Relaxed crystal structures

In17Mo3AsO36 (P1), relaxed in HSE06:
{"group": "P1", "cell": {"a": 8.955, "b": 9.533, "c": 9.555, "alpha": 59.31, "beta": 89.78, "gamma": 89.79}, "sites": [["As", "1a", 0.6696, 0.968, 0.8063], ["In", "1a", 0.3712, 0.0344, 0.2204], ["In", "1a", 0.6545, 0.2603, 0.9503], ["In", "1a", 0.3489, 0.7496, 0.0382], ["In", "1a", 0.6503, 0.784, 0.2576], ["In", "1a", 0.3531, 0.2045, 0.7613], ["In", "1a", 0.3182, 0.6327, 0.4553], ["In", "1a", 0.0186, 0.7013, 0.8823], ["In", "1a", 0.3037, 0.9105, 0.6405], ["In", "1a", 0.0159, 0.4187, 0.698], ["In", "1a", 0.3083, 0.4466, 0.9159], ["In", "1a", 0.0231, 0.8759, 0.4265], ["In", "1a", 0.9805, 0.3084, 0.1202], ["In", "1a", 0.6843, 0.3754, 0.5479], ["In", "1a", 0.9812, 0.5872, 0.2972], ["In", "1a", 0.6886, 0.1128, 0.3523], ["In", "1a", 0.9688, 0.122, 0.5828], ["In", "1a", 0.6866, 0.5568, 0.0859], ["Mo", "1a", 0.0111, 0.0021, 0.0154], ["Mo", "1a", 0.6586, 0.6688, 0.6696], ["Mo", "1a", 0.3306, 0.3351, 0.3373], ["O", "1a", 0.5563, 0.6212, 0.5068], ["O", "1a", 0.4476, 0.3353, 0.5003], ["O", "1a", 0.5329, 0.8279, 0.6236], ["O", "1a", 0.4532, 0.1719, 0.3365], ["O", "1a", 0.5403, 0.504, 0.8383], ["O", "1a", 0.4556, 0.5091, 0.1544], ["O", "1a", 0.3701, 0.9727, 0.8064], ["O", "1a", 0.6147, 0.0191, 0.2109], ["O", "1a", 0.4027, 0.2148, 0.9789], ["O", "1a", 0.6203, 0.8088, 0.0164], ["O", "1a", 0.3974, 0.8041, 0.2196], ["O", "1a", 0.611, 0.1596, 0.7985], ["O", "1a", 0.2186, 0.3231, 0.1669], ["O", "1a", 0.1351, 0.0188, 0.1516], ["O", "1a", 0.2211, 0.5185, 0.3062], ["O", "1a", 0.1066, 0.8224, 0.016], ["O", "1a", 0.2067, 0.1823, 0.4931], ["O", "1a", 0.1067, 0.1548, 0.8198], ["O", "1a", 0.0712, 0.6476, 0.4672], ["O", "1a", 0.2663, 0.6817, 0.8688], ["O", "1a", 0.0555, 0.89, 0.6474], ["O", "1a", 0.2705, 0.4385, 0.689], ["O", "1a", 0.0569, 0.4665, 0.883], ["O", "1a", 0.2711, 0.8719, 0.4479], ["O", "1a", 0.8665, 0.9839, 0.8371], ["O", "1a", 0.7744, 0.6752, 0.8296], ["O", "1a", 0.8818, 0.159, 0.9987], ["O", "1a", 0.7728, 0.4456, 0.7148], ["O", "1a", 0.8901, 0.8384, 0.1877], ["O", "1a", 0.7955, 0.7862, 0.51], ["O", "1a", 0.7325, 0.3261, 0.1191], ["O", "1a", 0.9475, 0.3618, 0.5253], ["O", "1a", 0.732, 0.5556, 0.3078], ["O", "1a", 0.9372, 0.1062, 0.3474], ["O", "1a", 0.7359, 0.1659, 0.5269], ["O", "1a", 0.9392, 0.5357, 0.1139]]}

In18Mo2O30(SO6) (P-3), relaxed in HSE06:
{"group": "P-3", "cell": {"a": 9.382, "c": 8.952}, "sites": [["In", "6g", 0.0393, 0.2477, 0.3496], ["In", "6g", 0.0835, 0.4499, 0.6945], ["In", "6g", 0.1161, 0.7096, 0.9851], ["Mo", "2d", "1/3", "2/3", 0.3447], ["S", "1a", 0, 0, 0], ["O", "6g", 0.0207, 0.1598, 0.1056], ["O", "6g", 0.0252, 0.2211, 0.6032], ["O", "6g", 0.1148, 0.47, 0.9394], ["O", "6g", 0.1251, 0.6855, 0.7347], ["O", "6g", 0.1567, 0.5121, 0.4578], ["O", "6g", 0.1798, 0.7002, 0.2215]]}

In17AlMo3O36 (P1), relaxed in HSE06:
{"group": "P1", "cell": {"a": 8.857, "b": 9.589, "c": 9.498, "alpha": 58.95, "beta": 89.36, "gamma": 90.22}, "sites": [["Al", "1a", 0.65, 0.9978, 0.7995], ["In", "1a", 0.3562, 0.0355, 0.2154], ["In", "1a", 0.6526, 0.2553, 0.9631], ["In", "1a", 0.3674, 0.763, 0.0162], ["In", "1a", 0.6428, 0.7861, 0.2453], ["In", "1a", 0.3539, 0.2103, 0.7527], ["In", "1a", 0.3146, 0.6369, 0.4518], ["In", "1a", 0.0343, 0.6933, 0.8808], ["In", "1a", 0.3152, 0.9367, 0.6128], ["In", "1a", 0.016, 0.4082, 0.7048], ["In", "1a", 0.3144, 0.4519, 0.908], ["In", "1a", 0.0215, 0.8798, 0.4172], ["In", "1a", 0.9778, 0.2967, 0.1197], ["In", "1a", 0.674, 0.3915, 0.5503], ["In", "1a", 0.9706, 0.5777, 0.3044], ["In", "1a", 0.6776, 0.0898, 0.3709], ["In", "1a", 0.9615, 0.1119, 0.587], ["In", "1a", 0.6909, 0.5563, 0.0775], ["Mo", "1a", -0.0007, -0.0034, 0.0013], ["Mo", "1a", 0.6711, 0.6693, 0.6711], ["Mo", "1a", 0.3249, 0.3431, 0.3311], ["O", "1a", 0.5567, 0.6228, 0.5025], ["O", "1a", 0.4523, 0.3361, 0.4937], ["O", "1a", 0.5298, 0.8101, 0.6368], ["O", "1a", 0.4393, 0.1371, 0.3664], ["O", "1a", 0.55, 0.4975, 0.8523], ["O", "1a", 0.4554, 0.4957, 0.1616], ["O", "1a", 0.4202, 0.9877, 0.7807], ["O", "1a", 0.608, 0.019, 0.2035], ["O", "1a", 0.3946, 0.2158, 0.9765], ["O", "1a", 0.6153, 0.8038, -0.0065], ["O", "1a", 0.3945, 0.802, 0.21], ["O", "1a", 0.6098, 0.1898, 0.7874], ["O", "1a", 0.2212, 0.3187, 0.1708], ["O", "1a", 0.1146, 0.0173, 0.1603], ["O", "1a", 0.2105, 0.5071, 0.3172], ["O", "1a", 0.1225, 0.8383, 0.0041], ["O", "1a", 0.2034, 0.1815, 0.505], ["O", "1a", 0.1163, 0.1596, 0.8161], ["O", "1a", 0.0593, 0.6413, 0.4681], ["O", "1a", 0.2786, 0.6898, 0.8623], ["O", "1a", 0.0611, 0.8897, 0.6478], ["O", "1a", 0.2722, 0.4429, 0.6837], ["O", "1a", 0.0661, 0.4671, 0.8835], ["O", "1a", 0.2668, 0.8601, 0.4479], ["O", "1a", 0.8601, 0.994, 0.8544], ["O", "1a", 0.7888, 0.6803, 0.8234], ["O", "1a", 0.889, 0.1813, 0.9859], ["O", "1a", 0.7805, 0.4734, 0.7014], ["O", "1a", 0.8833, 0.8371, 0.181], ["O", "1a", 0.7883, 0.8106, 0.4932], ["O", "1a", 0.7271, 0.317, 0.1381], ["O", "1a", 0.9203, 0.3468, 0.5346], ["O", "1a", 0.7254, 0.5555, 0.3014], ["O", "1a", 0.9296, 0.1094, 0.358], ["O", "1a", 0.715, 0.0817, 0.5901], ["O", "1a", 0.9452, 0.5348, 0.1127]]}

In18Mo2TeO36 (P-3), relaxed in HSE06:
{"group": "P-3", "cell": {"a": 9.482, "c": 8.955}, "sites": [["In", "6g", 0.0339, 0.2496, 0.357], ["In", "6g", 0.0856, 0.4514, 0.6905], ["In", "6g", 0.1175, 0.7016, 0.9811], ["Mo", "2d", "1/3", "2/3", 0.3357], ["Te", "1a", 0, 0, 0], ["O", "6g", 0.0199, 0.2186, 0.606], ["O", "6g", 0.027, 0.1836, 0.1156], ["O", "6g", 0.1154, 0.4689, 0.9385], ["O", "6g", 0.1311, 0.686, 0.7298], ["O", "6g", 0.1594, 0.5064, 0.4542], ["O", "6g", 0.1729, 0.6801, 0.2178]]}

In17Mo3SbO36 (P1), relaxed in HSE06:
{"group": "P1", "cell": {"a": 8.956, "b": 9.506, "c": 9.695, "alpha": 58.92, "beta": 89.3, "gamma": 88.73}, "sites": [["Sb", "1a", 0.6652, 0.9716, 0.7825], ["In", "1a", 0.3555, 0.0536, 0.2197], ["In", "1a", 0.645, 0.2486, 0.9642], ["In", "1a", 0.3537, 0.7552, 0.0351], ["In", "1a", 0.6408, 0.7852, 0.2504], ["In", "1a", 0.3523, 0.21, 0.7612], ["In", "1a", 0.3246, 0.6453, 0.4603], ["In", "1a", 0.0207, 0.7107, 0.8842], ["In", "1a", 0.3043, 0.9152, 0.6381], ["In", "1a", 0.0239, 0.4238, 0.6963], ["In", "1a", 0.31, 0.4481, 0.9172], ["In", "1a", 0.0218, 0.8768, 0.429], ["In", "1a", 0.9903, 0.3105, 0.1205], ["In", "1a", 0.6893, 0.3845, 0.5486], ["In", "1a", 0.977, 0.5879, 0.2962], ["In", "1a", 0.6958, 0.0976, 0.3578], ["In", "1a", 0.9781, 0.1263, 0.5758], ["In", "1a", 0.6892, 0.5493, 0.0916], ["Mo", "1a", 0.0068, 0.0031, 0.0123], ["Mo", "1a", 0.6671, 0.6639, 0.6732], ["Mo", "1a", 0.3404, 0.3362, 0.3423], ["O", "1a", 0.5628, 0.6234, 0.5034], ["O", "1a", 0.4452, 0.3467, 0.4965], ["O", "1a", 0.5247, 0.8109, 0.6372], ["O", "1a", 0.4596, 0.1593, 0.3554], ["O", "1a", 0.5464, 0.4947, 0.8412], ["O", "1a", 0.4536, 0.496, 0.1613], ["O", "1a", 0.3789, 0.9787, 0.8022], ["O", "1a", 0.6053, 0.0224, 0.2053], ["O", "1a", 0.3991, 0.2114, 0.9761], ["O", "1a", 0.6072, 0.7912, 0.0235], ["O", "1a", 0.3896, 0.8009, 0.2221], ["O", "1a", 0.6117, 0.1849, 0.7825], ["O", "1a", 0.2302, 0.2957, 0.1673], ["O", "1a", 0.1213, 0.0152, 0.1556], ["O", "1a", 0.2044, 0.4968, 0.2994], ["O", "1a", 0.1132, 0.823, 0.0189], ["O", "1a", 0.2133, 0.1721, 0.5002], ["O", "1a", 0.112, 0.1618, 0.826], ["O", "1a", 0.0726, 0.651, 0.459], ["O", "1a", 0.2701, 0.6844, 0.873], ["O", "1a", 0.0579, 0.885, 0.6465], ["O", "1a", 0.2734, 0.4485, 0.6865], ["O", "1a", 0.0592, 0.47, 0.8828], ["O", "1a", 0.2698, 0.8758, 0.4466], ["O", "1a", 0.8834, 0.9789, 0.8309], ["O", "1a", 0.7747, 0.6804, 0.8255], ["O", "1a", 0.8715, 0.1611, 0.9835], ["O", "1a", 0.7863, 0.4757, 0.6948], ["O", "1a", 0.8812, 0.8392, 0.1764], ["O", "1a", 0.7841, 0.8223, 0.4992], ["O", "1a", 0.737, 0.3194, 0.1235], ["O", "1a", 0.9467, 0.363, 0.5297], ["O", "1a", 0.7318, 0.5519, 0.3082], ["O", "1a", 0.9432, 0.1137, 0.3473], ["O", "1a", 0.7374, 0.1621, 0.5304], ["O", "1a", 0.9387, 0.5392, 0.1107]]}

In18Mo2SeO36 (P-3), relaxed in HSE06:
{"group": "P-3", "cell": {"a": 9.429, "c": 8.956}, "sites": [["In", "6g", 0.0365, 0.2486, 0.3539], ["In", "6g", 0.0848, 0.4508, 0.6927], ["In", "6g", 0.1167, 0.7059, 0.9836], ["Mo", "2d", "1/3", "2/3", 0.3402], ["Se", "1a", 0, 0, 0], ["O", "6g", 0.0224, 0.2197, 0.6047], ["O", "6g", 0.0258, 0.1727, 0.1105], ["O", "6g", 0.1154, 0.4698, 0.9391], ["O", "6g", 0.1276, 0.6858, 0.7326], ["O", "6g", 0.1583, 0.5087, 0.4564], ["O", "6g", 0.1759, 0.6892, 0.2199]]}

In17GaMo3O36 (P1), relaxed in HSE06:
{"group": "P1", "cell": {"a": 8.884, "b": 9.572, "c": 9.516, "alpha": 59, "beta": 89.33, "gamma": 90.04}, "sites": [["Ga", "1a", 0.6517, 0.994, 0.799], ["In", "1a", 0.3567, 0.036, 0.2165], ["In", "1a", 0.6517, 0.2551, 0.9638], ["In", "1a", 0.3647, 0.7614, 0.0189], ["In", "1a", 0.6427, 0.7844, 0.248], ["In", "1a", 0.354, 0.2113, 0.7538], ["In", "1a", 0.3157, 0.6367, 0.452], ["In", "1a", 0.0337, 0.695, 0.882], ["In", "1a", 0.3146, 0.9345, 0.6148], ["In", "1a", 0.0174, 0.4109, 0.703], ["In", "1a", 0.3139, 0.4515, 0.9096], ["In", "1a", 0.0221, 0.8793, 0.4199], ["In", "1a", 0.9788, 0.2973, 0.1197], ["In", "1a", 0.676, 0.3894, 0.5496], ["In", "1a", 0.9718, 0.5787, 0.3031], ["In", "1a", 0.6791, 0.0886, 0.3694], ["In", "1a", 0.9642, 0.1131, 0.5867], ["In", "1a", 0.6909, 0.5541, 0.0794], ["Mo", "1a", 0.0014, -0.0029, 0.0034], ["Mo", "1a", 0.6716, 0.6689, 0.6719], ["Mo", "1a", 0.3261, 0.3417, 0.3321], ["O", "1a", 0.5573, 0.6225, 0.5031], ["O", "1a", 0.4511, 0.3367, 0.4935], ["O", "1a", 0.5315, 0.8122, 0.6375], ["O", "1a", 0.4409, 0.1376, 0.366], ["O", "1a", 0.5499, 0.4982, 0.8507], ["O", "1a", 0.455, 0.4941, 0.1617], ["O", "1a", 0.4124, 0.9863, 0.7839], ["O", "1a", 0.6078, 0.0191, 0.2025], ["O", "1a", 0.3945, 0.216, 0.9778], ["O", "1a", 0.6132, 0.7979, -0.0012], ["O", "1a", 0.3952, 0.8016, 0.2115], ["O", "1a", 0.6075, 0.1946, 0.7858], ["O", "1a", 0.2211, 0.3173, 0.1712], ["O", "1a", 0.116, 0.0153, 0.1613], ["O", "1a", 0.2108, 0.5066, 0.3168], ["O", "1a", 0.1231, 0.8344, 0.0083], ["O", "1a", 0.2038, 0.1802, 0.5046], ["O", "1a", 0.1173, 0.1603, 0.8194], ["O", "1a", 0.0601, 0.6431, 0.4662], ["O", "1a", 0.2778, 0.6889, 0.8632], ["O", "1a", 0.0611, 0.8881, 0.6476], ["O", "1a", 0.272, 0.4443, 0.6839], ["O", "1a", 0.0651, 0.4668, 0.8839], ["O", "1a", 0.2678, 0.8605, 0.4482], ["O", "1a", 0.8704, 0.9923, 0.8483], ["O", "1a", 0.7885, 0.6806, 0.8232], ["O", "1a", 0.8873, 0.1775, 0.988], ["O", "1a", 0.7818, 0.4748, 0.7001], ["O", "1a", 0.8817, 0.8376, 0.1773], ["O", "1a", 0.7871, 0.8126, 0.4921], ["O", "1a", 0.7281, 0.3163, 0.1371], ["O", "1a", 0.924, 0.3491, 0.534], ["O", "1a", 0.7264, 0.5541, 0.3025], ["O", "1a", 0.931, 0.1097, 0.3572], ["O", "1a", 0.7166, 0.0963, 0.5799], ["O", "1a", 0.9443, 0.5345, 0.1126]]}

BiIn17Mo3O36 (P1), relaxed in HSE06:
{"group": "P1", "cell": {"a": 8.97, "b": 9.494, "c": 9.726, "alpha": 59.06, "beta": 89.21, "gamma": 88.51}, "sites": [["Bi", "1a", 0.6613, 0.9657, 0.7799], ["In", "1a", 0.3534, 0.053, 0.2196], ["In", "1a", 0.6423, 0.2476, 0.9662], ["In", "1a", 0.3543, 0.7531, 0.038], ["In", "1a", 0.6413, 0.7839, 0.2517], ["In", "1a", 0.3554, 0.2117, 0.7615], ["In", "1a", 0.3266, 0.6455, 0.4614], ["In", "1a", 0.0201, 0.7178, 0.8852], ["In", "1a", 0.3035, 0.9137, 0.6385], ["In", "1a", 0.028, 0.4251, 0.6963], ["In", "1a", 0.3086, 0.4488, 0.9186], ["In", "1a", 0.0225, 0.8774, 0.4269], ["In", "1a", 0.9936, 0.3117, 0.1215], ["In", "1a", 0.6917, 0.3851, 0.5502], ["In", "1a", 0.9784, 0.588, 0.2968], ["In", "1a", 0.6971, 0.095, 0.3564], ["In", "1a", 0.9799, 0.1253, 0.5735], ["In", "1a", 0.6901, 0.5429, 0.099], ["Mo", "1a", 0.0071, 0.0039, 0.0098], ["Mo", "1a", 0.6695, 0.6646, 0.675], ["Mo", "1a", 0.3419, 0.3342, 0.3439], ["O", "1a", 0.5642, 0.6269, 0.5042], ["O", "1a", 0.4454, 0.3491, 0.4948], ["O", "1a", 0.5287, 0.8189, 0.6384], ["O", "1a", 0.4602, 0.1573, 0.3565], ["O", "1a", 0.5477, 0.4992, 0.8382], ["O", "1a", 0.4525, 0.4904, 0.163], ["O", "1a", 0.3854, 0.9789, 0.8015], ["O", "1a", 0.6047, 0.0226, 0.2029], ["O", "1a", 0.3988, 0.2131, 0.9773], ["O", "1a", 0.6017, 0.7774, 0.0331], ["O", "1a", 0.3899, 0.8006, 0.2241], ["O", "1a", 0.6087, 0.1994, 0.7771], ["O", "1a", 0.2308, 0.294, 0.1685], ["O", "1a", 0.1172, 0.0159, 0.1573], ["O", "1a", 0.2026, 0.4916, 0.302], ["O", "1a", 0.1189, 0.8185, 0.0273], ["O", "1a", 0.2152, 0.1684, 0.5038], ["O", "1a", 0.1182, 0.1619, 0.8317], ["O", "1a", 0.0741, 0.6502, 0.4589], ["O", "1a", 0.2704, 0.6856, 0.8738], ["O", "1a", 0.0593, 0.8817, 0.6447], ["O", "1a", 0.2753, 0.4504, 0.687], ["O", "1a", 0.0598, 0.4692, 0.8842], ["O", "1a", 0.2711, 0.8754, 0.4465], ["O", "1a", 0.9002, 0.9715, 0.8319], ["O", "1a", 0.7755, 0.6844, 0.8251], ["O", "1a", 0.8679, 0.1588, 0.9763], ["O", "1a", 0.7914, 0.4873, 0.6892], ["O", "1a", 0.8807, 0.8384, 0.1745], ["O", "1a", 0.7832, 0.8282, 0.4977], ["O", "1a", 0.7387, 0.3177, 0.122], ["O", "1a", 0.9472, 0.3605, 0.5342], ["O", "1a", 0.7342, 0.5494, 0.3123], ["O", "1a", 0.9447, 0.1156, 0.3463], ["O", "1a", 0.7383, 0.1625, 0.5265], ["O", "1a", 0.9382, 0.5403, 0.1104]]}
